Relaxed point defects in Sr2Hf3O8 (C2/m)

Each is one defect in a periodic cell, named by the atoms that it adds and removes. Nearby atoms may have rearranged, and its site needn't be the most stable one. Unless it was free, the lattice is the bulk crystal's, which may come from another functional.

One interstitial Zn atom (Hf15O40Sr10Zn, charge -2), loosely relaxed in r2SCAN:
66
Lattice="-7.8533 -3.2577 5.1049 2.0821 -3.2577 10.1967 -5.9296 9.7732 0.0043" pbc="T T T"
O -1.334 1.341 0.415
Zn -3.358 3.314 1.878
O -5.638 3.23 2.028
O -5.614 6.5 2.271
Hf -1.115 1.718 2.544
Hf -6.894 4.95 2.523
Hf -6.908 8.029 2.525
O -8.21 6.473 2.742
O -2.287 -0.121 3.034
Sr -10.146 6.496 4.266
O -6.385 -1.897 4.536
O -0.512 -1.504 4.529
O -6.419 1.866 4.521
Sr -4.238 3.274 4.522
O -6.415 4.691 4.51
Hf -1.9 -0.052 5.071
Hf -7.862 3.268 5.102
Hf -13.754 6.471 5.129
O -3.357 -1.441 5.623
O -3.368 1.319 5.639
O -9.221 1.895 5.564
O -9.265 4.698 5.639
O -3.311 5.199 5.653
Sr -5.619 -0.018 5.879
Sr -5.527 6.508 5.913
Sr -11.449 3.18 5.957
O -7.522 -3.326 7.167
O -7.741 0.002 7.153
O -1.59 -0.007 7.16
O -7.516 3.326 7.156
O -7.508 6.564 7.396
Hf -2.911 -1.711 7.601
Hf -2.896 1.699 7.59
Hf -2.858 4.823 7.617
Hf -8.8 4.986 7.631
Hf -9.003 1.544 7.677
O -4.198 3.276 7.724
O -4.204 -3.24 7.81
O -4.275 0.002 8.071
O -4.169 6.483 8.108
O -10.136 3.431 8.162
O -9.717 -0.021 8.796
Sr -6.159 -3.301 9.333
Sr -6.153 3.289 9.327
Sr -0.205 -0.014 9.356
O -8.276 -2.024 9.633
O -2.51 -1.412 9.576
O -2.52 1.427 9.568
O -8.284 2.026 9.629
O -8.333 4.779 9.636
Hf -3.918 -0.008 10.125
Hf -9.724 3.35 10.202
O -5.31 -1.425 10.727
O -5.305 1.406 10.71
O -5.262 5.067 10.732
Sr -7.582 -0.002 10.84
O -11.199 4.709 10.792
Sr -1.512 -3.142 11.043
O -9.401 3.289 12.278
O -9.449 -0.023 12.445
O -3.529 -3.26 12.524
Hf -4.825 -1.703 12.735
Hf -4.811 -4.802 12.77
O -6.111 -3.263 12.988
O -6.122 0.003 13.197
O -10.241 1.793 14.691

One interstitial Zn atom (Hf15O40Sr10Zn, charge -1, atomic moments summing to 0.5 μB), loosely relaxed in r2SCAN:
66
Lattice="-7.8533 -3.2577 5.1049 2.0821 -3.2577 10.1967 -5.9296 9.7732 0.0043" pbc="T T T"
O -1.34 1.361 0.477
Zn -3.437 3.249 1.817
O -5.621 3.234 2.093
O -5.608 6.479 2.301
Hf -6.912 4.947 2.547
Hf -6.897 8.023 2.531
Hf -1.086 1.693 2.559
O -8.211 6.481 2.751
O -2.281 -0.094 3.025
O -2.017 3.235 3.568
Sr -10.149 6.479 4.276
O -6.39 -1.903 4.537
O -0.51 -1.49 4.528
O -6.444 1.833 4.544
O -6.449 4.676 4.541
Sr -4.302 3.255 4.596
Hf -1.911 -0.059 5.077
Hf -7.877 3.243 5.106
Hf -13.757 6.475 5.124
O -3.352 -1.456 5.626
O -3.379 1.305 5.641
O -9.235 1.851 5.602
O -9.288 4.658 5.652
O -3.33 5.174 5.666
Sr -5.608 -0.045 5.9
Sr -11.468 3.181 5.931
Sr -5.538 6.51 5.92
O -7.521 -3.309 7.178
O -1.592 -0.023 7.153
O -7.528 3.267 7.17
O -7.674 -0.014 7.273
O -7.521 6.518 7.401
Hf -2.914 -1.74 7.608
Hf -2.899 1.684 7.594
Hf -2.868 4.806 7.632
Hf -8.814 4.955 7.638
Hf -8.946 1.528 7.677
O -4.207 3.257 7.718
O -4.208 -3.274 7.823
O -4.261 -0.024 8.096
O -4.176 6.488 8.119
O -10.135 3.328 8.155
Sr -0.203 -0.027 9.318
Sr -6.142 3.261 9.342
Sr -6.154 -3.298 9.36
O -8.295 -1.99 9.629
O -2.494 -1.441 9.576
O -2.518 1.431 9.566
O -8.282 1.956 9.629
O -8.346 4.723 9.635
Hf -3.884 -0.018 10.14
Hf -9.732 3.296 10.209
O -5.282 1.386 10.739
O -5.256 5.067 10.738
O -5.278 -1.429 10.75
O -11.179 4.683 10.78
Sr -7.533 -0.02 10.906
Sr -1.523 -3.207 11.014
O -9.399 3.25 12.279
O -3.513 -3.27 12.533
O -9.455 -0.033 12.458
Hf -4.817 -1.726 12.748
Hf -4.794 -4.826 12.759
O -6.098 -3.287 12.968
O -6.134 -0.017 13.211
O -10.263 1.784 14.712

One interstitial Zn atom (Hf15O40Sr10Zn, charge +1, atomic moments summing to 0.7 μB), loosely relaxed in r2SCAN:
66
Lattice="-7.8533 -3.2577 5.1049 2.0821 -3.2577 10.1967 -5.9296 9.7732 0.0043" pbc="T T T"
O -1.41 1.442 0.564
Zn -3.631 3.224 1.611
O -5.53 3.268 2.124
O -5.599 6.507 2.329
Hf -6.881 8.077 2.535
Hf -6.914 4.986 2.569
O -8.183 6.531 2.767
O -2.265 0.003 3.002
O -2.286 3.259 2.985
Sr -10.151 6.507 4.285
O -6.42 -1.849 4.521
O -0.497 -1.41 4.517
O -6.469 1.826 4.55
Sr -4.342 3.271 4.604
O -6.485 4.673 4.565
Hf -1.929 -0.018 5.072
Hf -7.903 3.237 5.071
O -3.347 -1.422 5.627
O -3.36 1.367 5.647
O -9.302 4.64 5.649
O -9.297 1.81 5.674
O -3.342 5.156 5.665
Sr -5.572 -0.032 5.904
Sr -11.496 3.283 5.896
Sr -5.547 6.548 5.91
O -1.589 -0.005 7.144
O -7.496 -3.227 7.167
O -7.512 3.229 7.154
O -7.536 -0.004 7.445
O -7.523 6.509 7.401
Hf -2.896 -1.735 7.605
Hf -2.88 1.718 7.608
Hf -2.874 4.828 7.638
Hf -8.82 4.962 7.632
Hf -8.767 -1.589 7.668
Hf -8.768 1.582 7.666
O -4.195 -3.275 7.834
O -4.196 3.272 7.753
O -4.235 0 8.093
O -10.119 3.243 8.121
O -4.192 6.544 8.112
Sr -0.159 -0.013 9.214
Sr -6.132 -3.26 9.393
Sr -6.121 3.27 9.365
O -2.483 -1.43 9.59
O -2.492 1.445 9.597
O -8.32 1.863 9.642
O -8.341 4.663 9.606
O -8.345 -1.866 9.65
Hf -3.914 0.006 10.097
Hf -9.757 3.264 10.186
O -11.156 4.681 10.742
O -5.25 5.117 10.742
O -5.253 -1.395 10.764
O -5.263 1.406 10.773
Sr -1.53 -3.287 10.955
Sr -7.477 -0.002 11.01
O -9.402 3.258 12.265
O -3.473 -3.246 12.519
O -9.444 0.007 12.515
Hf -4.758 -4.817 12.721
Hf -4.795 -1.731 12.746
O -6.07 -3.269 12.901
O -6.113 -0.016 13.206
O -10.302 1.854 14.73
Hf -5.773 -6.492 15.271

One interstitial Zn atom (Hf30O80Sr20Zn), loosely relaxed in r2SCAN:
131
Lattice="-9.9354 -6.5154 -5.0918 -9.9354 6.5154 -5.0918 9.777 -3.2577 -10.2054" pbc="T T T"
O -9.787 -3.251 -18.31
Hf -5.146 -1.726 -17.849
O -6.442 -3.272 -17.626
Sr -2.449 -6.529 -16.173
Sr -8.438 -3.237 -16.14
Sr -2.468 -0.025 -16.115
O -4.685 -5.124 -15.869
O -10.675 -1.862 -15.894
O -4.696 -1.435 -15.856
O -4.702 1.366 -15.892
Hf -0.184 -3.284 -15.297
Hf -6.12 -0.025 -15.311
O -1.463 -8.339 -14.828
O -1.545 1.83 -14.768
O -7.522 -5.09 -14.725
O -1.603 -4.691 -14.686
O -13.449 -1.909 -14.711
O -1.588 -1.866 -14.745
O -7.547 -1.418 -14.741
Sr -3.789 -3.269 -14.462
Sr -9.749 -0.008 -14.539
Zn -3.875 -7.219 -13.406
O -5.71 -6.432 -13.208
O -11.666 -3.272 -13.213
O 0.206 -3.231 -13.228
O -5.765 -0.009 -13.24
O 0.074 -6.544 -12.991
O -5.763 -3.236 -12.962
O -11.673 0 -12.98
O 0.2 0.002 -12.988
Hf -1.315 -8.047 -12.779
Hf -7.08 -1.701 -12.75
Hf -12.961 -1.56 -12.751
Hf -1.11 -1.527 -12.756
Hf -1.108 1.548 -12.761
Hf -7.076 1.694 -12.765
Hf -1.077 -4.921 -12.684
Hf -7.057 -4.775 -12.728
O 3.475 -3.28 -12.58
O -14.278 0.008 -12.633
O -2.422 0.001 -12.563
O -8.37 -3.252 -12.51
O 3.462 -6.546 -12.29
O -8.388 -0.002 -12.274
O 3.451 0.014 -12.303
O -2.448 3.143 -12.267
O -2.411 -3.198 -12.239
O -2.415 -6.289 -12.12
Sr -10.326 -3.263 -10.991
Sr 1.564 -3.219 -10.998
Sr -16.222 -0.005 -11.045
Sr -4.375 0.003 -11.044
O -12.54 -1.836 -10.755
O -0.649 -1.785 -10.755
O -6.604 -1.398 -10.766
O 5.165 -1.446 -10.821
O -6.609 1.405 -10.774
O -0.643 1.828 -10.753
O -6.624 -5.079 -10.725
O -0.576 -4.561 -10.713
O -12.534 1.831 -10.744
Sr -4.476 -6.466 -10.624
Hf 3.778 0.019 -10.281
Hf -2.049 -3.194 -10.179
Hf -19.828 -0.002 -10.167
Hf -8.025 0.001 -10.198
Hf -2.082 3.21 -10.21
O 2.411 -5.115 -9.66
O -9.448 -5.12 -9.638
O -3.489 -4.573 -9.599
O -15.363 -1.84 -9.642
O -3.478 -1.797 -9.611
O -9.441 -1.412 -9.639
O 2.426 -1.384 -9.608
O -9.446 1.401 -9.629
O -15.366 1.823 -9.634
O -3.508 1.809 -9.618
Sr 6.171 -3.358 -9.46
Sr -5.708 -3.201 -9.371
Sr -11.643 -0.006 -9.373
Sr -5.714 3.218 -9.379
Sr 0.208 0.018 -9.346
O -7.653 -6.528 -8.149
O -13.619 -3.274 -8.127
O -1.717 -3.232 -8.093
O -7.671 -0.011 -8.125
O -13.615 3.241 -8.117
O -7.673 -3.26 -7.882
O 4.163 -3.296 -7.922
O -13.611 -0.009 -7.866
O -7.682 3.234 -7.873
O -1.737 0.006 -7.812
Hf -8.977 -1.724 -7.651
Hf -14.911 -1.544 -7.66
Hf -3.016 -4.949 -7.645
Hf -8.962 -4.822 -7.649
Hf 2.898 -1.744 -7.637
Hf -3.042 -1.537 -7.614
Hf -3.052 1.542 -7.631
Hf -8.987 1.699 -7.637
Hf -8.973 4.797 -7.646
O -10.271 -3.276 -7.449
O 1.582 -3.246 -7.419
O -4.348 -0.001 -7.38
O -10.279 3.251 -7.419
O -4.352 -3.257 -7.163
O -10.303 -0.022 -7.165
O 1.601 0.001 -7.182
O -4.359 3.259 -7.171
Sr -0.385 -3.261 -5.895
Sr -6.334 -0.022 -5.9
O -8.459 -5.13 -5.684
O -8.543 -1.438 -5.655
O 3.335 -1.418 -5.652
O -8.537 1.382 -5.656
O -8.472 5.099 -5.68
O -2.597 -1.862 -5.626
O -2.595 1.857 -5.64
Hf -4.026 -3.274 -5.095
Hf 1.891 -0.004 -5.115
Hf -4.022 3.259 -5.108
O -5.453 1.853 -4.569
O -5.458 -1.881 -4.549
O 0.493 -1.416 -4.547
Sr -7.692 -3.295 -4.267
Sr -1.713 -0.005 -4.275
Sr -7.646 3.248 -4.317
O -3.697 -0.023 -2.784
Hf -5.002 -1.572 -2.568
Hf -4.995 1.517 -2.585
O -0.327 -0.013 -2.08

One interstitial P atom (Hf15O40PSr10, charge -3), loosely relaxed in r2SCAN:
66
Lattice="-7.8533 -3.2577 5.1049 2.0821 -3.2577 10.1967 -5.9296 9.7732 0.0043" pbc="T T T"
Hf -5.909 9.736 0.029
O -1.346 1.337 0.474
P -3.166 3.251 1.797
O -5.822 3.257 2.163
O -5.656 6.459 2.289
Hf -7.013 4.937 2.525
Hf -6.901 8.035 2.513
Hf -1.132 1.803 2.581
O -8.277 6.524 2.701
O -2.268 -0.07 3.004
Sr -10.171 6.485 4.273
Sr -4.224 3.283 4.405
O -6.405 -1.889 4.535
O -0.545 -1.536 4.516
O -6.486 1.848 4.54
O -6.495 4.718 4.521
Hf -1.898 -0.053 5.051
Hf -7.874 3.264 5.132
O -3.376 -1.437 5.583
O -3.379 1.318 5.59
O -9.261 1.92 5.614
O -3.326 5.204 5.641
O -9.313 4.688 5.654
Sr -5.599 -0.005 5.866
Sr -5.543 6.493 5.91
Sr -11.477 3.163 5.96
O -7.478 -3.384 7.149
O -1.599 -0.012 7.12
O -7.507 3.355 7.166
O -7.607 0.013 7.259
O -7.541 6.552 7.354
Hf -2.959 -1.693 7.582
Hf -2.934 1.689 7.557
Hf -2.869 4.806 7.602
Hf -8.812 4.99 7.628
Hf -9 1.467 7.705
O -4.216 3.278 7.716
O -4.234 -3.246 7.772
O -4.201 0.006 8.091
O -4.184 6.489 8.113
O -10.137 3.349 8.155
O -9.484 0.003 9.058
Sr -6.128 -3.284 9.337
Sr -0.207 0.006 9.324
Sr -6.121 3.276 9.328
O -2.479 -1.478 9.522
O -2.483 1.501 9.506
O -8.229 -2.083 9.627
O -8.392 4.826 9.643
O -8.224 2.091 9.656
Hf -9.717 3.335 10.199
Hf -3.659 0.008 10.293
O -5.198 -1.432 10.718
O -5.218 1.406 10.697
O -5.272 5.073 10.719
Sr -7.583 -0.007 10.759
O -11.2 4.708 10.78
Sr -1.537 -3.131 11.06
O -9.415 3.286 12.279
O -9.471 -0.015 12.392
O -3.555 -3.238 12.561
Hf -4.904 -1.686 12.731
Hf -4.821 -4.806 12.757
O -6.149 -3.293 12.936
O -6.24 -0.001 13.231
O -10.256 1.778 14.688

One interstitial P atom (Hf15O40PSr10, charge -1), loosely relaxed in r2SCAN:
66
Lattice="-7.8533 -3.2577 5.1049 2.0821 -3.2577 10.1967 -5.9296 9.7732 0.0043" pbc="T T T"
O -1.339 1.333 0.43
O -5.782 3.252 2.009
P -3.016 3.24 2.2
O -5.63 6.492 2.276
Hf -6.941 4.953 2.492
Hf -6.913 8.038 2.521
O -8.231 6.52 2.716
O -2.264 -0.047 3.007
O -1.961 3.256 3.631
Sr -10.148 6.51 4.258
O -6.39 -1.89 4.511
O -0.512 -1.469 4.512
O -6.496 1.858 4.521
O -6.478 4.722 4.5
Sr -4.386 3.267 4.614
Hf -1.896 -0.019 5.068
Hf -7.909 3.306 5.059
O -3.325 -1.436 5.63
O -3.363 1.333 5.648
O -9.263 1.928 5.554
O -3.329 5.174 5.649
O -9.301 4.709 5.658
Sr -5.571 -0.027 5.859
Sr -11.485 3.184 5.938
Sr -5.543 6.53 5.909
O -7.526 3.281 7.134
O -7.507 -3.272 7.15
O -1.573 -0.002 7.156
O -7.598 0.009 7.288
O -7.51 6.534 7.415
Hf -2.886 -1.699 7.621
Hf -8.842 -1.572 7.601
Hf -8.864 1.571 7.606
Hf -2.888 1.688 7.616
Hf -2.856 4.811 7.611
Hf -8.821 4.99 7.64
O -4.194 3.262 7.731
O -4.19 -3.237 7.837
O -4.246 -0.016 8.071
O -10.12 3.317 8.125
O -4.172 6.48 8.1
Sr -6.156 -3.301 9.342
Sr -6.148 3.303 9.318
Sr -0.199 -0.004 9.398
O -8.277 -1.967 9.607
O -2.474 -1.389 9.617
O -2.505 1.409 9.605
O -8.27 1.974 9.601
O -8.358 4.747 9.634
Hf -3.942 -0.01 10.145
Hf -9.728 3.289 10.187
O -5.343 -1.435 10.709
O -5.335 1.428 10.679
O -5.248 5.078 10.729
O -11.184 4.682 10.759
Sr -7.546 0.002 10.885
Sr -1.541 -3.174 11.032
O -9.4 3.259 12.256
O -3.551 -3.235 12.515
O -9.449 -0.03 12.46
Hf -4.814 -4.805 12.736
Hf -4.872 -1.695 12.721
O -6.135 -3.288 12.962
O -6.201 0.026 13.191
O -10.243 1.784 14.698
Hf -11.666 3.207 15.281

One interstitial P atom (Hf15O40PSr10, charge +1), loosely relaxed in r2SCAN:
66
Lattice="-7.8533 -3.2577 5.1049 2.0821 -3.2577 10.1967 -5.9296 9.7732 0.0043" pbc="T T T"
O -1.408 1.431 0.516
P -3.615 2.87 1.742
O -5.297 3.277 2.165
O -5.554 6.527 2.358
Hf -1.048 1.636 2.532
Hf -6.873 5.023 2.584
Hf -6.856 8.078 2.552
O -8.153 6.519 2.793
O -2.487 3.471 2.889
O -2.271 -0.092 3.014
Sr -10.156 6.505 4.278
O -6.42 -1.873 4.53
O -0.459 -1.381 4.534
O -6.459 1.825 4.562
O -6.46 4.681 4.574
Sr -4.366 3.276 4.678
Hf -1.946 -0.04 5.075
Hf -7.894 3.252 5.058
O -3.367 -1.435 5.628
O -3.394 1.331 5.622
O -9.292 4.646 5.637
O -9.275 1.839 5.65
O -3.336 5.182 5.664
Sr -5.616 -0.056 5.927
Sr -11.484 3.214 5.911
Sr -5.542 6.561 5.908
O -1.605 -0.007 7.139
O -7.498 3.232 7.148
O -7.544 -3.177 7.187
O -7.662 -0.032 7.44
O -7.529 6.516 7.38
Hf -2.902 -1.741 7.601
Hf -8.768 1.638 7.643
Hf -2.882 1.732 7.56
Hf -2.865 4.835 7.632
Hf -8.825 4.972 7.625
O -4.204 3.285 7.692
O -4.207 -3.277 7.834
O -4.255 0.001 8.103
O -10.111 3.279 8.117
O -4.194 6.524 8.115
Sr -0.227 0.022 9.27
Sr -6.137 -3.211 9.398
Sr -6.098 3.271 9.363
O -2.516 1.497 9.527
O -8.447 -1.814 9.628
O -2.499 -1.442 9.574
O -8.328 1.862 9.632
O -8.325 4.658 9.592
Hf -3.842 0.036 10.073
Hf -9.757 3.285 10.182
O -11.158 4.702 10.745
O -5.189 -1.365 10.803
O -5.2 1.414 10.804
O -5.226 5.09 10.759
Sr -1.544 -3.3 10.997
Sr -7.445 0.008 10.993
O -9.403 3.264 12.264
O -3.486 -3.3 12.542
O -9.44 0.011 12.462
Hf -4.783 -4.832 12.734
Hf -4.766 -1.771 12.765
O -6.074 -3.252 12.938
O -6.028 0 13.184
O -10.298 1.83 14.732
Hf -5.773 -6.507 15.276

One interstitial P atom (Hf15O40PSr10, charge +3), loosely relaxed in r2SCAN:
66
Lattice="-7.8533 -3.2577 5.1049 2.0821 -3.2577 10.1967 -5.9296 9.7732 0.0043" pbc="T T T"
O -1.426 1.332 0.497
P -4.033 2.609 2.082
O -5.146 3.786 2.086
O -2.593 3.265 2.351
O -5.558 6.584 2.43
Hf -6.868 5.07 2.636
Hf -6.856 8.078 2.564
O -8.173 6.554 2.8
O -2.242 0.002 2.992
Sr -10.194 6.449 4.219
O -6.452 -1.928 4.511
O -0.47 -1.335 4.54
O -6.535 1.79 4.568
O -6.52 4.7 4.606
Sr -4.516 3.221 4.931
Hf -1.889 0.053 5.021
Hf -7.976 3.27 5.012
O -3.336 -1.483 5.535
O -9.354 1.88 5.58
O -3.364 5.132 5.648
O -3.394 1.272 5.69
O -9.305 4.683 5.66
Sr -5.624 -0.097 5.868
Sr -11.541 3.238 5.942
Sr -5.57 6.593 5.904
O -7.541 3.19 7.111
O -7.489 -3.2 7.157
O -1.585 -0.087 7.154
O -7.655 0.004 7.345
Hf -2.926 -1.734 7.387
Hf -8.757 -1.649 7.541
O -7.518 6.553 7.496
Hf -8.819 1.638 7.556
Hf -2.794 1.692 7.599
Hf -2.866 4.77 7.606
Hf -8.831 4.98 7.644
O -4.188 3.187 7.683
O -4.179 -3.243 7.882
O -10.128 3.259 8.077
O -4.207 6.44 8.086
O -4.111 -0.183 8.202
Sr -6.125 3.253 9.311
Sr -6.099 -3.23 9.424
Sr -0.148 -0.018 9.35
O -8.407 -1.768 9.593
O -2.416 1.423 9.556
O -8.413 1.776 9.553
O -8.335 4.594 9.589
Hf -9.801 3.216 10.137
Hf -3.863 6.442 10.128
Hf -3.882 0.139 10.174
O -2.089 -1.029 10.723
O -11.174 4.649 10.716
O -5.042 -1.39 10.838
O -5.214 1.451 10.79
O -5.234 5.034 10.766
Sr -7.446 0.034 10.99
Sr -1.536 -3.492 11.067
O -9.425 3.2 12.228
O -9.405 -0.033 12.453
O -3.521 -3.399 12.558
Hf -4.803 -4.925 12.705
Hf -4.823 -1.895 12.809
O -6.128 -3.328 12.9
O -5.989 -0.006 13.139
O -10.307 1.771 14.694

One interstitial P atom (Hf15O40PSr10, charge +5), loosely relaxed in r2SCAN:
66
Lattice="-7.8533 -3.2577 5.1049 2.0821 -3.2577 10.1967 -5.9296 9.7732 0.0043" pbc="T T T"
O -1.456 1.446 0.596
O -5.618 3.264 2.053
Hf -7.045 4.704 2.543
O -4.869 7.654 2.459
Hf -6.98 8.138 2.643
O -7.989 6.497 2.741
O -2.279 3.318 2.773
O -2.251 -0.018 2.965
Sr -4.267 3.217 4.216
Sr -10.035 6.538 4.21
O -6.516 -1.817 4.479
O -6.448 1.818 4.482
O -6.41 4.657 4.47
O -0.65 -1.402 4.61
Hf -2.08 0.054 5.069
Hf -7.799 3.211 5.122
O -12.073 5.478 5.445
O -3.474 -1.374 5.646
O -9.166 1.782 5.644
O -9.269 4.604 5.579
O -3.358 5.027 5.569
O -3.4 1.459 5.696
Sr -11.301 3.021 5.748
Sr -5.626 0.006 5.921
Sr -5.69 6.473 5.943
P -12.105 5.671 6.969
O -1.618 -0.046 7.141
O -7.261 -3.015 7.226
O -7.508 3.333 7.178
Hf -2.951 4.802 7.419
O -7.786 6.525 7.377
O -7.504 0.001 7.512
Hf -2.866 -1.53 7.592
Hf -8.851 4.858 7.568
O -10.778 6.075 7.6
Hf -8.866 -1.413 7.719
Hf -8.776 1.554 7.673
Hf -2.972 1.778 7.677
O -4.222 3.314 7.93
O -4.233 0.014 8.099
O -10.127 3.182 8.068
O -4.197 6.383 8.138
Sr -0.19 0.004 9.312
Sr -6.155 3.31 9.446
O -2.522 -1.453 9.589
O -2.43 1.337 9.595
O -8.344 1.91 9.64
O -8.486 4.732 9.589
O -8.491 -1.82 9.673
Sr -6.398 -3.268 9.943
Hf 1.925 -3.085 10.08
Hf -9.806 3.277 10.116
Hf -3.899 -0.017 10.16
O -5.236 1.458 10.739
O -5.324 -1.351 10.786
O -11.277 4.541 10.782
O -5.09 5.136 10.822
Sr -1.602 -3.23 10.945
Sr -7.575 0.045 10.984
O -9.464 3.185 12.271
O -3.499 -3.286 12.464
Hf -4.746 -4.829 12.685
Hf -4.801 -1.78 12.718
O -9.468 0.052 12.664
O -6.128 -3.312 12.789
O -6.186 -0.009 13.21

One interstitial P atom (Hf15O40PSr10, charge -2, atomic moments summing to 0.6 μB), loosely relaxed in r2SCAN:
66
Lattice="-7.8533 -3.2577 5.1049 2.0821 -3.2577 10.1967 -5.9296 9.7732 0.0043" pbc="T T T"
O -1.332 1.346 0.458
P -3.036 3.246 1.957
O -5.797 3.255 2.038
O -5.644 6.475 2.264
Hf -6.976 4.947 2.5
Hf -6.909 8.038 2.517
Hf -1.038 1.756 2.556
O -8.253 6.52 2.709
O -2.266 -0.059 3.011
Sr -10.156 6.495 4.268
O -6.391 -1.887 4.522
O -0.533 -1.513 4.517
O -6.472 1.86 4.514
Sr -4.281 3.275 4.474
O -6.47 4.713 4.494
Hf -1.898 -0.038 5.061
Hf -7.879 3.281 5.098
Hf -13.751 6.478 5.119
O -3.35 -1.438 5.614
O -3.37 1.329 5.626
O -9.244 1.916 5.587
O -3.33 5.184 5.65
O -9.297 4.695 5.652
Sr -5.577 -0.012 5.855
Sr -11.475 3.161 5.944
Sr -5.544 6.501 5.911
O -1.594 -0.012 7.147
O -7.497 -3.325 7.157
O -7.509 3.325 7.15
O -7.56 0.011 7.299
O -7.522 6.543 7.396
Hf -2.92 -1.707 7.605
Hf -2.907 1.696 7.589
Hf -2.864 4.811 7.612
Hf -8.817 4.982 7.634
Hf -8.911 1.503 7.672
O -4.203 3.271 7.736
O -4.213 -3.248 7.801
O -4.248 -0.005 8.073
O -10.126 3.335 8.141
O -4.176 6.483 8.112
O -9.603 -0.002 8.952
Sr -6.147 -3.308 9.334
Sr -6.143 3.308 9.323
Sr -0.209 0 9.361
O -8.242 -2.045 9.63
O -2.506 -1.42 9.582
O -2.519 1.433 9.568
O -8.24 2.052 9.635
O -8.382 4.794 9.644
Hf -3.9 -0.003 10.164
Hf -9.727 3.313 10.196
O -5.323 -1.434 10.705
O -5.327 1.419 10.678
O -5.266 5.089 10.726
Sr -7.595 -0.001 10.806
O -11.201 4.69 10.775
Sr -1.538 -3.138 11.049
O -9.409 3.275 12.272
O -9.456 -0.025 12.442
O -3.557 -3.231 12.523
Hf -4.818 -4.803 12.75
Hf -4.89 -1.685 12.719
O -6.14 -3.286 12.961
O -6.211 0.013 13.21
O -10.247 1.783 14.699

One interstitial P atom (Hf15O40PSr10, atomic moments summing to 0.6 μB), loosely relaxed in r2SCAN:
66
Lattice="-7.8533 -3.2577 5.1049 2.0821 -3.2577 10.1967 -5.9296 9.7732 0.0043" pbc="T T T"
O -1.338 1.387 0.474
O -5.688 3.25 2.022
P -3.241 3.25 2.084
O -5.615 6.503 2.297
Hf -0.972 1.64 2.51
Hf -6.917 4.965 2.512
Hf -6.908 8.041 2.527
O -8.212 6.512 2.736
O -2.266 -0.034 3.003
O -2.088 3.273 3.385
Sr -10.147 6.5 4.271
O -6.393 -1.889 4.515
O -0.505 -1.445 4.512
O -6.486 1.849 4.529
O -6.482 4.703 4.526
Sr -4.41 3.269 4.692
Hf -7.914 3.284 5.046
Hf -1.909 -0.021 5.07
O -3.333 -1.431 5.623
O -3.361 1.342 5.64
O -9.248 1.865 5.604
O -9.303 4.674 5.658
O -3.318 5.168 5.651
Sr -5.587 -0.038 5.875
Sr -11.49 3.181 5.936
Sr -5.54 6.542 5.906
O -1.58 -0.002 7.146
O -7.511 3.259 7.144
O -7.509 -3.249 7.165
O -7.628 0.003 7.316
O -7.517 6.533 7.401
Hf -2.899 -1.706 7.61
Hf -8.804 1.633 7.628
Hf -2.89 1.697 7.607
Hf -2.854 4.812 7.62
Hf -8.819 4.995 7.637
O -4.203 3.267 7.705
O -4.195 -3.249 7.838
O -4.252 -0.013 8.072
O -10.107 3.294 8.127
O -4.176 6.495 8.105
Sr -0.215 -0.007 9.323
Sr -6.128 3.302 9.34
Sr -6.151 -3.285 9.362
O -8.309 -1.921 9.609
O -2.474 -1.39 9.597
O -2.507 1.416 9.59
O -8.274 1.937 9.61
O -8.346 4.724 9.623
Hf -3.93 -0.007 10.126
Hf -9.729 3.29 10.197
O -5.318 -1.422 10.729
O -5.309 1.423 10.712
O -5.251 5.1 10.739
O -11.169 4.681 10.756
Sr -7.509 0.001 10.938
Sr -1.545 -3.182 11.011
O -9.397 3.253 12.264
O -3.525 -3.247 12.518
O -9.445 -0.025 12.474
Hf -4.797 -4.81 12.737
Hf -4.835 -1.714 12.725
O -6.112 -3.281 12.95
O -6.162 0.012 13.192
O -10.269 1.793 14.714
Hf -11.672 3.224 15.275

One interstitial P atom (Hf15O40PSr10, charge +2, atomic moments summing to 0.6 μB), loosely relaxed in r2SCAN:
66
Lattice="-7.8533 -3.2577 5.1049 2.0821 -3.2577 10.1967 -5.9296 9.7732 0.0043" pbc="T T T"
O -1.407 1.429 0.55
P -3.651 2.88 1.78
O -5.202 3.31 2.157
O -5.575 6.536 2.358
Hf -6.87 8.084 2.547
Hf -6.904 5.049 2.593
O -8.174 6.537 2.793
O -2.569 3.373 2.886
O -2.25 -0.011 2.997
Sr -10.163 6.511 4.298
O -6.425 -1.866 4.528
O -0.473 -1.374 4.52
O -6.477 1.828 4.553
O -6.494 4.685 4.577
Sr -4.418 3.291 4.785
Hf -7.926 3.245 5.046
Hf -1.936 -0.012 5.072
O -3.351 -1.415 5.616
O -3.362 1.36 5.642
O -9.319 1.824 5.648
O -9.306 4.639 5.638
O -3.332 5.183 5.673
Sr -5.597 -0.041 5.904
Sr -11.513 3.251 5.9
Sr -5.543 6.577 5.905
O -1.592 -0.005 7.142
O -7.513 3.204 7.139
O -7.492 -3.195 7.178
O -7.647 0.003 7.433
O -7.526 6.511 7.385
Hf -8.745 -1.66 7.639
Hf -2.888 -1.74 7.582
Hf -8.775 1.655 7.632
Hf -2.853 1.73 7.585
Hf -2.855 4.829 7.633
Hf -8.834 4.974 7.621
O -4.19 3.275 7.7
O -4.2 -3.27 7.823
O -4.274 0.015 8.071
O -10.122 3.263 8.111
O -4.191 6.532 8.107
Sr -0.211 -0.019 9.259
Sr -6.108 -3.243 9.416
Sr -6.099 3.267 9.357
O -8.385 -1.818 9.638
O -2.518 -1.423 9.569
O -2.492 1.431 9.573
O -8.349 1.843 9.62
O -8.322 4.648 9.582
Hf -3.918 0.019 10.016
Hf -3.856 6.522 10.143
Hf -9.754 3.276 10.179
O -11.146 4.694 10.747
O -5.2 -1.371 10.811
O -5.202 1.412 10.813
O -5.235 5.103 10.755
Sr -1.542 -3.305 10.958
Sr -7.46 0.016 11.009
O -9.394 3.262 12.264
O -3.479 -3.273 12.534
O -9.419 0.011 12.513
Hf -4.752 -4.841 12.727
Hf -4.811 -1.792 12.771
O -6.08 -3.275 12.932
O -6.028 -0.002 13.174
O -10.307 1.839 14.731
